Relaxed point defects in KNbO3 (R3m)

Each is one defect in a periodic cell, named by the atoms that it adds and removes. Nearby atoms may have rearranged, and its site needn't be the most stable one. Unless it was free, the lattice is the bulk crystal's, which may come from another functional.

One interstitial O atom (K3Nb3O10), relaxed in r2SCAN with the lattice free:
16
Lattice="2.8209 4.9654 -0.0745 -0.015 -0.0938 7.1715 8.6003 4.9936 -7.2526" pbc="T T T"
O 5.771 5.04 -3.367
O 10.06 7.533 -3.431
Nb 8.81 8.383 -2.35
O 8.001 6.65 -1.859
O 4.325 4.117 -0.954
O 7.232 4.168 -1.022
K 5.691 6.559 -0.985
O 8.83 6.585 -0.684
Nb 3.05 4.746 0.244
O 2.819 3.168 1.314
K 8.684 8.168 1.349
O 7.113 5.648 1.419
O 4.237 5.656 1.417
Nb 5.909 6.513 2.516
O 4.285 2.58 3.522
K 3 4.877 3.686
